Relaxed point defects in Al2Si2Se7 (C2)

Each is one defect in a periodic cell, named by the atoms that it adds and removes. Nearby atoms may have rearranged, and its site needn't be the most stable one. Unless it was free, the lattice is the bulk crystal's, which may come from another functional.

One Si vacancy (Al12Se42Si11), relaxed in r2SCAN:
65
Lattice="-11.4522 0 0.6852 -4.1041 8.6982 -8.3405 -8.2083 0 -16.681" pbc="T T T"
Al -14.278 8.04 -23.955
Se -12.021 7.105 -23.274
Se -15.236 7.17 -21.971
Se -13.031 4.352 -20.646
Se -18.805 7.646 -20.508
Se -10.946 7.185 -19.593
Se -16.711 4.312 -19.278
Si -12.682 5.901 -18.954
Si -18.435 3.012 -18.643
Se -14.416 7.156 -18.299
Al -10.372 2.894 -17.879
Se -20.104 4.33 -17.905
Al -10.363 8.644 -17.83
Al -16.126 5.718 -17.495
Se -12.226 4.39 -17.212
Se -17.974 1.467 -16.924
Se -17.947 7.255 -16.855
Se -9.863 7.275 -15.832
Se -10.407 1.705 -15.726
Se -15.638 4.3 -15.531
Al -11.721 5.781 -15.234
Al -17.552 2.837 -14.921
Se -7.829 4.328 -14.935
Al -17.438 8.657 -14.898
Se -13.527 7.182 -14.64
Si -9.466 3.099 -14.05
Si -15.172 5.885 -13.828
Se -11.196 4.384 -13.419
Se -14.851 1.044 -13.222
Se -16.896 7.159 -13.173
Se -17.172 1.446 -13.081
Se -9.059 1.565 -12.391
Se -8.959 7.344 -12.3
Se -14.738 4.448 -12.097
Se -6.796 4.128 -11.284
Se -12.655 7.276 -11.058
Se -12.423 1.32 -10.811
Si -8.586 2.962 -10.609
Si -14.28 5.906 -10.388
Si -14.258 0.12 -10.252
Se -10.204 4.314 -9.843
Al -6.265 5.582 -9.551
Se -16.035 7.088 -9.589
Se -15.963 1.386 -9.492
Al -11.979 2.895 -9.153
Al -12.012 8.509 -9.139
Se -8.156 1.403 -8.873
Se -7.873 7.237 -8.778
Se -13.922 4.324 -8.664
Se -5.766 4.217 -7.497
Se -11.53 7.237 -7.259
Se -11.518 1.522 -7.166
Al -7.663 2.771 -6.871
Al -13.256 5.791 -6.825
Se -3.624 1.37 -6.478
Se -9.352 4.288 -6.2
Si -5.304 0.091 -5.71
Si -5.399 5.701 -5.686
Si -11.103 3.09 -5.448
Se -7.072 1.336 -5.096
Se -12.866 4.395 -4.936
Se -10.713 1.623 -3.723
Se -2.682 1.359 -2.884
Si -4.392 0.071 -2.203
Se -6.075 1.271 -1.328
